Relaxed structures from a DFT study of an O vacancy near the interface of amorphous HfO2 on amorphous InGaZn4O7

They can include metastable forms and reference structures, such as a clean host or a free molecule. Learned potentials proposed many of the starting structures, and made any amorphous part.

A reaction's end (Ga11HHf40In11O156Zn44, charge +1), relaxed in r2SCAN:
263
Lattice="11 0 0 0 11 0 0 0 26.5684" pbc="T T T"
O 4.433 8.626 0.06
O 2.985 6.473 0.613
O 10.965 7.148 0.563
In 1.456 2.596 0.825
O 6.78 8.993 0.905
O 9.715 9.52 0.902
Zn 0.109 10.854 1.021
Zn 7.32 7.129 1.104
O 1.897 10.025 1.159
O 6.158 5.571 1.312
Zn 2.877 8.399 1.342
O 5.185 0.005 1.486
Zn 5.869 1.833 1.464
O 1.292 4.545 1.469
In 7.976 10.539 1.599
Zn 3.313 0.103 2.034
O 10.81 1.627 1.986
Zn 4.389 5.979 1.958
Zn 10.127 7.926 2.193
O 7.747 1.478 2.291
O 2.582 1.872 2.444
Zn 5.519 9.184 2.471
O 5.301 3.294 2.576
O 8.831 4.154 2.663
Zn 6.857 4.376 2.711
Ga 9.246 2.395 2.756
O 8.374 7.278 2.785
O 4.222 7.828 2.793
Zn 1.417 5.208 3.237
O 3.398 5.461 3.623
O 7.004 9.985 3.578
Zn 0.923 1.855 3.674
O 0.032 6.506 3.658
In 3.664 3.219 3.763
O 10.202 9.18 3.93
O 3.924 10.564 3.901
In 8.956 5.722 4.122
Zn 5.705 0.218 4.397
O 1.647 3.534 4.428
O 9.882 1.883 4.488
Ga 3.621 7.133 4.497
O 2.122 8.34 4.485
Zn 8.135 8.694 4.452
O 7.004 4.875 4.635
Zn 10.038 10.952 4.713
Ga 0.342 7.943 4.781
O 1.205 0.311 5.01
O 4.951 2.039 5.039
Ga 2.66 10.039 5.063
Zn 6.28 3.354 5.491
O 8.164 7.204 5.67
O 4.962 7.403 5.717
Zn 0.914 4.666 5.918
O 9.926 4.941 5.852
Zn 9.438 3.048 6.084
Zn 6.425 6.135 6.105
O 8.791 10.431 6.11
O 2.194 6.045 6.356
O 5.924 10.817 6.393
Ga 1.111 1.346 6.57
O 10.98 7.922 6.574
O 7.664 2.421 6.75
Zn 4.627 1.284 6.804
Zn 5.238 8.989 6.807
O 3.181 9.509 6.772
O 0.333 2.95 6.894
O 5.256 4.499 6.882
Ga 7.577 0.508 6.992
In 9.344 6.548 7.316
Zn 10.052 9.537 7.328
O 2.771 1.164 7.352
Zn 3.606 5.285 7.441
O 0.122 0.194 7.641
Zn 1.83 7.568 7.604
O 7.509 5.547 8.002
Ga 2.52 10.438 8.313
In 6.491 3.666 8.444
O 6.242 8.326 8.447
O 5.162 2.013 8.531
Zn 0.558 3.834 8.674
O 10.564 5.499 8.682
O 9.264 8.367 8.726
O 7.653 0.293 8.796
O 2.508 4.097 8.892
O 3.406 6.848 8.861
O 1.418 9.023 8.872
Zn 3.228 2.315 9.179
Ga 0.101 0.871 9.364
O 4.084 10.231 9.389
Zn 4.476 8.343 9.479
In 6.657 6.52 9.658
O 1.917 0.753 9.764
O 10.59 2.552 9.77
In 7.58 9.428 9.815
Zn 5.392 0.684 9.949
O 5.301 4.935 10.062
In 10.784 8.833 10.253
O 9.97 10.84 10.323
O 7.312 3.118 10.441
In 3.205 5.429 10.424
Ga 10.193 5.798 10.424
Zn 8.16 1.331 10.459
O 8.358 6.09 10.899
O 4.123 2.139 11.028
O 0.471 6.969 10.996
O 5.825 8.083 10.989
O 6.725 0.003 11.179
In 2.925 10.598 11.308
Zn 5.553 3.439 11.402
O 8.82 8.86 11.483
Zn 10.749 2.539 11.719
Zn 8.363 4.225 11.665
O 10.367 4.463 11.704
O 1.099 9.554 11.888
O 2.253 4.477 12.114
O 3.604 6.772 12.104
Zn 1.938 7.825 12.074
Zn 2.698 2.526 12.234
Zn 9.474 10.574 12.233
O 9.082 1.551 12.322
Zn 8.321 7.354 12.545
Ga 5.1 7.705 12.663
O 1.026 1.714 12.917
Zn 0.545 5.368 13.019
Zn 6.44 10.917 13.07
H 3.936 0.085 13.182
O 5.191 4.041 13.23
O 6.603 6.944 13.45
O 8.275 4.125 13.607
Zn 3.489 5.02 13.579
Zn 1.049 10.753 13.665
O 4.633 0.291 13.839
O 1.354 7.071 13.761
Ga 8.448 2.304 13.942
O 9.562 6.651 13.895
O 10.192 9.962 13.919
O 6.715 1.736 13.959
Zn 6.558 5.031 14.09
O 3.104 2.755 14.229
Zn 10.734 8.114 14.314
O 7.229 9.592 14.256
O 4.522 8.194 14.428
O 0.017 4.209 14.615
Hf 4.992 2.313 14.828
Hf 1.219 2.603 14.934
O 2.274 9.737 14.873
O 9.452 1.54 15.273
Hf 9.361 5.215 15.334
Hf 2.555 7.667 15.323
O 3.129 5.699 15.387
Zn 4.249 10.117 15.398
Hf 8.78 10.338 15.416
Hf 6.598 7.864 15.48
O 1.008 0.81 15.583
O 7.362 5.912 15.667
O 5.197 3.905 16.047
O 0.691 7.934 16.142
O 8.446 8.378 16.182
O 4.774 1 16.344
O 8.256 3.746 16.262
O 7.574 0.512 16.545
O 1.969 3.273 16.708
O 5.675 9.301 16.712
O 10.283 9.96 16.658
Hf 1.341 10.253 16.855
O 5.476 6.718 16.984
O 9.876 6.017 17.099
O 2.994 8.81 17.075
Hf 3.442 4.657 17.155
Hf 8.801 2.072 17.31
Hf 6.716 4.768 17.431
Hf 10.165 8.004 17.514
Hf 5.943 0.195 17.756
O 2.039 0.662 18.049
O 10.345 3.51 18.083
Hf 4.5 7.956 18.177
O 10.286 1.017 18.289
O 3.037 6.306 18.271
O 7.346 2.981 18.413
Hf 1.02 2.287 18.469
O 4.968 4.34 18.507
O 0.456 9.337 18.655
O 7.784 5.906 18.769
O 8.81 8.723 18.923
O 7.653 0.459 18.998
O 4.908 9.889 18.984
O 2.416 3.854 19.111
O 5.181 1.536 19.247
Hf 9.679 5.134 19.189
O 0.278 6.778 19.232
Hf 9.449 10.649 19.613
O 5.683 7.434 19.81
Hf 4.269 3.264 20.098
Hf 1.885 5.69 20.076
Hf 7.731 7.684 20.278
Hf 7.327 2.08 20.428
Hf 1.171 8.839 20.421
O 0.799 1.997 20.469
O 8.774 3.701 20.455
Hf 4.459 0 20.582
O 2.809 7.578 20.596
O 2.499 10.343 20.606
O 0.085 4.667 20.698
O 9.123 1.2 20.872
O 9.074 6.432 20.948
O 5.958 3.51 21.105
O 10.974 10.392 21.064
O 3.453 1.696 21.23
O 3.567 4.965 21.198
O 8.439 9.563 21.288
O 6.272 0.53 21.415
Hf 10.229 2.797 21.531
Hf 4.759 7.418 21.669
Hf 1.689 0.755 21.905
O 4.799 9.473 21.895
O 0.034 8.016 22.055
O 6.794 8.001 22.129
O 1.443 5.952 22.312
Hf 10.241 5.946 22.525
O 5.781 5.928 22.622
O 7.774 2.528 22.668
Hf 6.709 10.044 22.698
O 10.9 1.177 22.93
O 1.708 3.178 22.862
Hf 9.987 9.906 22.874
Hf 6.556 4.112 23.015
Hf 2.916 4.621 23.129
O 1.658 9.751 23.06
O 10.336 3.984 23.188
O 3.629 7.375 23.36
O 8.311 5.508 23.459
Hf 1.599 7.724 23.477
O 4.633 3.509 23.623
O 8.364 10.913 23.561
O 8.918 8.277 23.764
O 2.395 0.994 23.855
Hf 7.166 7.114 24.098
O 5.771 0.624 24.224
Hf 0.559 2.463 24.5
O 10.986 6.745 24.485
O 6.152 8.926 24.474
Hf 7.776 1.525 24.643
O 2.471 5.708 24.799
O 10.803 9.737 24.798
Hf 4.105 1.905 24.863
Zn 9.175 4.154 24.908
O 7.223 3.6 24.992
O 9.576 2.123 25.081
Hf 1.888 10.431 25.129
O 5.656 6.115 25.224
O 2.147 8.384 25.316
Hf 3.961 7.145 25.441
O 2.429 2.979 25.546
O 0.022 4.13 25.735
Hf 9.878 8.143 25.667
O 3.73 0.065 25.782
O 8.208 7.058 25.918
Hf 5.619 10.206 26.035
O 0.833 0.955 26.056
O 7.347 0.382 26.291
Zn 5.95 4.417 26.281
O 5.143 2.628 26.384
Hf 1.115 5.696 26.382

A reaction's end (Ga11HHf40In11O156Zn44, charge +1), relaxed in HSE06:
263
Lattice="11 0 0 0 11 0 0 0 26.5684" pbc="T T T"
O 4.413 8.625 0.081
O 10.957 7.122 0.542
O 2.965 6.486 0.619
In 1.48 2.529 0.852
O 6.792 8.984 0.888
O 9.727 9.504 0.884
Zn 0.163 10.805 1.042
Zn 7.338 7.11 1.089
O 6.168 5.552 1.306
Zn 2.863 8.394 1.346
Zn 5.889 1.809 1.428
O 1.31 4.494 1.462
O 1.874 9.988 1.459
In 7.996 10.527 1.547
O 5.161 10.991 1.495
Zn 4.405 6.01 1.932
O 10.864 1.598 2.015
Zn 3.324 0.077 2.17
Zn 10.172 7.916 2.183
O 7.808 1.443 2.27
O 2.618 1.875 2.484
Zn 5.554 9.191 2.455
O 5.368 3.247 2.592
O 8.876 4.122 2.686
Zn 6.897 4.372 2.7
Ga 9.294 2.364 2.754
O 8.425 7.234 2.776
O 4.253 7.843 2.79
Zn 1.467 5.188 3.219
O 3.446 5.472 3.622
O 7.054 9.965 3.568
Zn 0.973 1.848 3.725
In 3.717 3.227 3.747
O 0.097 6.502 3.676
O 10.252 9.16 3.943
O 3.98 10.559 4.018
In 9.024 5.689 4.125
Zn 5.774 0.21 4.416
O 1.712 3.541 4.436
Zn 8.187 8.624 4.372
O 9.935 1.87 4.493
Ga 3.699 7.154 4.469
O 7.064 4.867 4.628
O 2.197 8.334 4.63
Zn 10.096 10.935 4.721
Ga 0.399 7.937 4.796
O 1.267 0.305 5.105
O 4.987 2.072 5.052
Ga 2.726 10.037 5.19
Zn 6.33 3.365 5.505
O 8.243 7.181 5.666
O 5.035 7.412 5.681
Zn 0.978 4.633 5.935
O 9.986 4.928 5.867
Zn 9.517 3.03 6.097
Zn 6.49 6.143 6.071
O 8.895 10.479 6.165
O 5.999 10.862 6.411
O 2.223 5.994 6.457
O 0.025 7.92 6.587
Ga 1.166 1.317 6.671
Zn 4.635 1.299 6.783
O 7.728 2.423 6.787
Zn 5.327 8.993 6.773
O 0.398 2.937 6.94
O 5.338 4.518 6.913
O 3.319 9.576 6.902
Ga 7.654 0.518 7.001
In 9.427 6.538 7.316
O 2.827 1.156 7.449
Zn 10.131 9.545 7.356
Zn 3.666 5.258 7.497
Zn 1.859 7.517 7.662
O 0.184 0.198 7.759
O 7.621 5.504 8.009
In 6.559 3.644 8.437
O 6.301 8.341 8.376
O 5.213 2.012 8.537
Ga 2.623 10.424 8.485
Zn 0.624 3.873 8.716
O 10.68 5.579 8.736
O 7.658 0.243 8.821
O 9.339 8.374 8.751
O 3.489 6.865 8.9
O 1.48 9.004 8.899
O 2.583 4.11 8.961
Zn 3.294 2.321 9.219
Ga 0.236 0.889 9.47
Zn 4.607 8.331 9.487
Zn 5.71 0.504 9.613
In 6.727 6.433 9.616
O 4.162 10.228 9.654
O 10.693 2.563 9.814
In 7.642 9.314 9.835
O 2.037 0.734 9.861
O 5.342 4.872 10.05
In 10.866 8.886 10.252
O 7.335 3.106 10.435
O 10.136 10.831 10.429
Zn 8.162 1.325 10.518
In 3.301 5.484 10.459
Ga 10.268 5.888 10.471
O 8.423 6.097 10.887
O 6.057 7.945 10.87
O 4.017 2.093 11.11
O 0.477 7.122 11.107
O 6.782 10.957 11.169
Zn 5.551 3.351 11.389
In 3.31 -0.001 11.534
O 8.89 8.85 11.49
Zn 8.416 4.248 11.636
O 10.418 4.521 11.712
Zn 10.749 2.586 11.766
O 1.68 9.793 12.009
O 2.254 4.647 12.108
O 3.715 6.843 12.121
Zn 2.051 7.921 12.161
O 9.075 1.583 12.317
Zn 2.652 2.758 12.305
H 4.665 9.442 12.282
Zn 9.382 10.59 12.251
Zn 8.299 7.354 12.547
Ga 5.149 7.936 12.593
O 1.05 1.767 12.928
Zn 6.241 10.925 13.039
Zn 0.505 5.469 13.093
O 5.147 4.046 13.186
O 4.295 0.491 13.382
O 6.54 7.041 13.445
O 8.223 4.14 13.57
Zn 3.519 5.176 13.569
Zn 1.024 10.799 13.7
O 1.385 7.14 13.796
O 6.631 1.736 13.87
Ga 8.356 2.323 13.915
O 9.572 6.646 13.879
O 10.181 9.959 13.881
Zn 6.516 5.088 14.001
O 3.014 2.917 14.282
O 7.105 9.661 14.274
Zn 10.73 8.122 14.359
O 10.947 4.237 14.632
O 4.494 8.272 14.639
Hf 4.889 2.28 14.724
O 2.183 9.729 14.94
Zn 4.089 10.256 14.927
Hf 1.155 2.646 14.963
O 9.368 1.541 15.221
Hf 9.298 5.246 15.354
O 3.101 5.723 15.396
Hf 2.558 7.696 15.436
Hf 8.722 10.346 15.374
Hf 6.509 7.865 15.518
O 0.971 0.835 15.579
O 7.292 5.912 15.629
O 5.13 3.798 16.029
O 4.748 0.779 16.105
O 8.449 8.37 16.085
O 8.204 3.758 16.231
O 0.648 7.941 16.178
O 7.532 0.501 16.534
O 10.233 9.991 16.616
O 1.881 3.299 16.74
Hf 1.291 10.278 16.882
O 5.378 6.622 16.976
O 5.827 9.16 16.952
Hf 3.394 4.65 17.134
O 9.822 6.042 17.124
O 2.915 8.797 17.185
Hf 8.742 2.076 17.259
Hf 6.629 4.739 17.39
Hf 10.084 8.047 17.477
Hf 5.872 0.116 17.702
O 1.955 0.709 18.059
O 10.273 3.525 18.053
Hf 4.487 7.959 18.183
O 10.189 1.039 18.287
O 2.974 6.262 18.271
O 7.265 2.916 18.351
Hf 0.93 2.318 18.495
O 4.902 4.295 18.485
O 7.699 5.845 18.741
O 0.314 9.404 18.655
O 8.729 8.698 18.898
O 7.543 0.362 18.989
O 4.784 9.896 18.981
O 2.345 3.833 19.141
O 5.105 1.507 19.207
Hf 9.578 5.117 19.188
O 0.297 6.867 19.31
Hf 9.383 10.622 19.578
O 5.646 7.436 19.821
Hf 4.199 3.245 20.078
Hf 1.852 5.695 20.063
Hf 7.673 7.698 20.289
Hf 7.234 2.021 20.352
O 8.682 3.659 20.387
Hf 1.084 8.786 20.377
O 0.671 2.014 20.495
O 2.771 7.578 20.589
O 2.414 10.321 20.565
Hf 4.371 10.99 20.563
O 10.98 4.683 20.708
O 9.019 1.149 20.843
O 9.009 6.419 20.915
O 5.9 3.448 21.093
O 10.899 10.361 21.053
O 3.348 1.685 21.174
O 3.549 4.979 21.169
O 8.376 9.53 21.272
O 6.181 0.526 21.413
Hf 10.065 2.757 21.552
Hf 4.703 7.414 21.662
Hf 1.598 0.727 21.842
O 4.725 9.465 21.893
O 6.726 8.003 22.142
O 10.97 8.005 22.055
O 1.408 5.962 22.295
Hf 10.228 5.911 22.46
O 7.818 2.541 22.639
O 5.738 5.909 22.62
Hf 6.614 10.053 22.709
Hf 9.902 9.878 22.847
O 10.858 1.178 22.928
O 1.727 3.264 22.956
Hf 6.538 4.096 22.964
O 1.638 9.74 23.008
Hf 2.945 4.689 23.122
O 10.3 3.966 23.178
O 3.566 7.303 23.342
O 8.275 5.509 23.414
Hf 1.538 7.723 23.464
O 8.298 10.904 23.541
O 4.618 3.506 23.622
O 2.37 1.009 23.781
O 8.848 8.288 23.778
Hf 7.125 7.097 24.087
O 5.738 0.608 24.215
Hf 0.545 2.478 24.492
O 10.958 6.735 24.464
O 6.075 8.909 24.478
Hf 7.757 1.523 24.63
O 10.792 9.683 24.738
Hf 4.066 1.905 24.848
O 2.453 5.699 24.832
O 7.191 3.594 24.945
Zn 9.146 4.153 24.878
Hf 1.853 10.448 25.001
O 9.546 2.116 25.077
O 5.612 6.127 25.231
O 2.154 8.425 25.278
Hf 3.922 7.166 25.437
O 2.404 2.922 25.595
Hf 9.859 8.112 25.641
O 3.679 0.043 25.74
O 10.992 4.121 25.724
O 8.199 7.013 25.897
O 0.824 0.901 26.042
Hf 5.573 10.202 26.036
Zn 5.923 4.413 26.246
O 7.301 0.391 26.285
O 5.129 2.614 26.363
Hf 1.098 5.65 26.39

A reaction's end (Ga11HHf40In11O156Zn44, charge +1), relaxed in HSE06:
263
Lattice="11 0 0 0 11 0 0 0 26.5684" pbc="T T T"
O 4.438 8.634 0.016
O 2.987 6.48 0.58
O 10.971 7.153 0.557
In 1.465 2.612 0.814
O 6.78 8.997 0.891
O 9.715 9.528 0.916
Zn 0.104 10.874 1.009
Zn 7.322 7.128 1.096
O 1.899 10.046 1.123
O 6.149 5.573 1.31
Zn 2.874 8.414 1.277
Zn 5.878 1.837 1.446
O 1.305 4.557 1.443
O 5.182 0.011 1.461
In 7.969 10.538 1.576
Zn 4.376 5.997 1.937
Zn 3.312 0.123 2.02
O 10.823 1.65 1.976
Zn 10.135 7.921 2.2
O 7.769 1.469 2.259
O 2.583 1.892 2.427
Zn 5.519 9.214 2.448
O 5.307 3.276 2.587
Ga 9.251 2.395 2.741
O 8.821 4.149 2.676
Zn 6.844 4.384 2.718
O 4.212 7.858 2.75
O 8.383 7.261 2.784
Zn 1.429 5.215 3.217
O 3.408 5.489 3.62
O 7.008 9.986 3.566
Zn 0.926 1.868 3.67
O 0.037 6.5 3.672
In 3.667 3.222 3.753
O 10.215 9.17 3.945
O 3.919 10.564 3.884
In 8.951 5.711 4.125
Zn 5.696 0.21 4.411
O 1.662 3.548 4.409
Ga 3.656 7.18 4.443
Zn 8.139 8.667 4.414
O 9.884 1.879 4.468
O 2.131 8.338 4.524
O 6.996 4.87 4.637
Zn 10.037 10.949 4.72
Ga 0.348 7.929 4.797
O 1.22 0.329 5.013
O 4.927 2.056 5.051
Ga 2.665 10.051 5.062
Zn 6.267 3.359 5.519
O 8.159 7.192 5.667
O 4.967 7.429 5.688
O 9.903 4.928 5.847
Zn 0.89 4.639 5.911
Zn 9.433 3.031 6.074
Zn 6.41 6.139 6.087
O 8.808 10.461 6.131
O 2.135 5.991 6.448
O 5.939 10.83 6.392
Ga 1.119 1.336 6.586
O 10.951 7.901 6.577
Zn 4.62 1.279 6.815
O 7.659 2.422 6.759
Zn 5.234 8.999 6.821
O 3.224 9.584 6.763
O 0.322 2.93 6.893
O 5.262 4.518 6.909
Ga 7.58 0.517 7.005
In 9.327 6.532 7.312
Zn 10.042 9.526 7.333
O 2.767 1.183 7.38
Zn 3.59 5.263 7.476
O 0.155 0.168 7.652
Zn 1.756 7.48 7.679
O 7.514 5.54 8.033
Ga 2.513 10.423 8.317
O 5.178 2.012 8.54
In 6.485 3.671 8.461
O 6.236 8.321 8.471
Zn 0.556 3.832 8.675
O 10.557 5.5 8.681
O 9.258 8.358 8.733
O 7.67 0.277 8.802
O 2.507 4.084 8.937
O 3.4 6.831 8.906
O 1.411 9.001 8.865
Zn 3.229 2.3 9.187
Ga 0.11 0.853 9.368
O 4.068 10.213 9.403
Zn 4.473 8.33 9.508
In 6.659 6.516 9.669
O 1.917 0.724 9.774
O 10.613 2.532 9.771
In 7.584 9.426 9.812
Zn 5.363 0.673 9.967
O 5.31 4.935 10.077
In 10.777 8.832 10.249
O 9.979 10.828 10.324
O 7.311 3.116 10.446
In 3.226 5.412 10.448
Ga 10.178 5.799 10.419
Zn 8.142 1.323 10.466
O 8.352 6.082 10.903
O 4.124 2.134 11.034
O 0.441 6.976 10.989
O 5.828 8.056 11.004
O 6.718 10.991 11.177
In 2.908 10.579 11.317
Zn 5.552 3.429 11.409
O 8.808 8.856 11.474
Zn 10.743 2.529 11.719
Zn 8.372 4.219 11.666
O 10.369 4.459 11.688
O 1.085 9.543 11.884
O 2.262 4.48 12.127
O 3.599 6.775 12.109
Zn 1.912 7.804 12.072
Zn 2.705 2.529 12.248
Zn 9.482 10.557 12.232
O 9.078 1.542 12.326
Zn 8.317 7.349 12.544
Ga 5.095 7.691 12.672
O 1.03 1.719 12.924
Zn 0.534 5.355 13.022
Zn 6.436 10.918 13.074
H 3.939 0.097 13.188
O 5.196 4.036 13.241
O 6.599 6.946 13.465
O 8.279 4.114 13.611
Zn 3.491 5.005 13.599
Zn 1.045 10.75 13.674
O 4.631 0.298 13.841
O 1.349 7.061 13.767
Ga 8.445 2.296 13.943
O 9.558 6.642 13.897
O 10.187 9.956 13.928
O 6.714 1.734 13.964
Zn 6.569 5.03 14.094
O 3.108 2.757 14.243
Zn 10.729 8.104 14.325
O 7.236 9.6 14.27
O 4.524 8.196 14.431
O 0.012 4.199 14.618
Hf 4.996 2.309 14.836
Hf 1.22 2.599 14.935
O 2.274 9.737 14.881
O 9.436 1.538 15.28
Hf 9.357 5.21 15.339
Hf 2.555 7.67 15.317
O 3.13 5.706 15.401
Zn 4.256 10.114 15.396
Hf 8.787 10.339 15.432
Hf 6.61 7.867 15.486
O 1.001 0.811 15.586
O 7.368 5.911 15.673
O 5.195 3.902 16.056
O 0.695 7.94 16.142
O 8.458 8.378 16.183
O 4.785 0.992 16.345
O 8.25 3.75 16.271
O 7.582 0.508 16.566
O 1.964 3.273 16.708
O 5.685 9.298 16.722
O 10.29 9.956 16.672
Hf 1.343 10.246 16.852
O 5.492 6.72 16.988
O 9.88 6.016 17.098
O 3.007 8.802 17.064
Hf 3.439 4.654 17.162
Hf 8.8 2.08 17.317
Hf 6.715 4.773 17.435
Hf 10.179 8.001 17.521
Hf 5.947 0.195 17.763
O 2.033 0.659 18.044
O 10.345 3.505 18.079
Hf 4.513 7.962 18.168
O 10.279 1.019 18.297
O 3.047 6.306 18.279
O 7.349 2.988 18.419
Hf 1.019 2.283 18.461
O 4.967 4.342 18.507
O 0.487 9.316 18.649
O 7.791 5.914 18.773
O 8.826 8.727 18.93
O 7.649 0.468 19.012
O 4.905 9.893 18.984
O 2.422 3.854 19.096
O 5.177 1.536 19.248
Hf 9.683 5.132 19.187
O 0.278 6.764 19.223
Hf 9.439 10.66 19.623
O 5.689 7.446 19.809
Hf 4.268 3.263 20.093
Hf 1.89 5.695 20.065
Hf 7.74 7.677 20.267
Hf 7.33 2.091 20.437
Hf 1.18 8.852 20.425
O 0.807 1.995 20.461
O 8.784 3.702 20.457
Hf 4.466 0.007 20.584
O 2.805 7.575 20.607
O 2.509 10.345 20.63
O 0.092 4.665 20.687
O 9.125 1.211 20.877
O 9.086 6.431 20.937
O 5.955 3.519 21.098
O 10.973 10.394 21.057
O 3.458 1.697 21.228
O 3.544 4.94 21.198
O 8.445 9.568 21.289
O 6.274 0.533 21.412
Hf 10.247 2.801 21.521
Hf 4.769 7.436 21.667
Hf 1.692 0.766 21.908
O 4.822 9.479 21.889
O 0.04 8.015 22.05
O 6.809 7.996 22.117
O 1.438 5.949 22.31
Hf 10.245 5.947 22.513
O 5.771 5.941 22.621
O 7.745 2.53 22.666
Hf 6.735 10.04 22.678
O 1.686 3.157 22.847
O 10.901 1.178 22.926
Hf 10.006 9.912 22.881
Hf 6.542 4.123 23.008
Hf 2.892 4.602 23.117
O 1.618 9.758 23.066
O 10.33 3.99 23.174
O 3.629 7.407 23.35
O 8.309 5.519 23.446
Hf 1.599 7.723 23.471
O 4.618 3.518 23.614
O 8.373 10.918 23.554
O 8.928 8.291 23.767
O 2.4 0.99 23.853
Hf 7.179 7.125 24.095
O 5.772 0.642 24.227
Hf 0.545 2.466 24.498
O 10.989 6.755 24.481
O 6.174 8.941 24.452
Hf 7.769 1.531 24.623
O 2.469 5.724 24.771
O 10.799 9.752 24.817
Hf 4.103 1.91 24.859
Zn 9.168 4.16 24.892
O 7.216 3.607 24.975
O 9.566 2.139 25.071
Hf 1.886 10.438 25.132
O 5.666 6.132 25.216
O 2.143 8.389 25.306
Hf 3.965 7.149 25.412
O 2.422 2.992 25.527
O 0.021 4.142 25.72
Hf 9.884 8.152 25.668
O 3.733 0.073 25.767
O 8.219 7.063 25.912
O 0.835 0.977 26.048
Hf 5.624 10.216 26.014
O 7.349 0.385 26.275
Zn 5.948 4.427 26.269
O 5.133 2.644 26.377
Hf 1.115 5.705 26.357
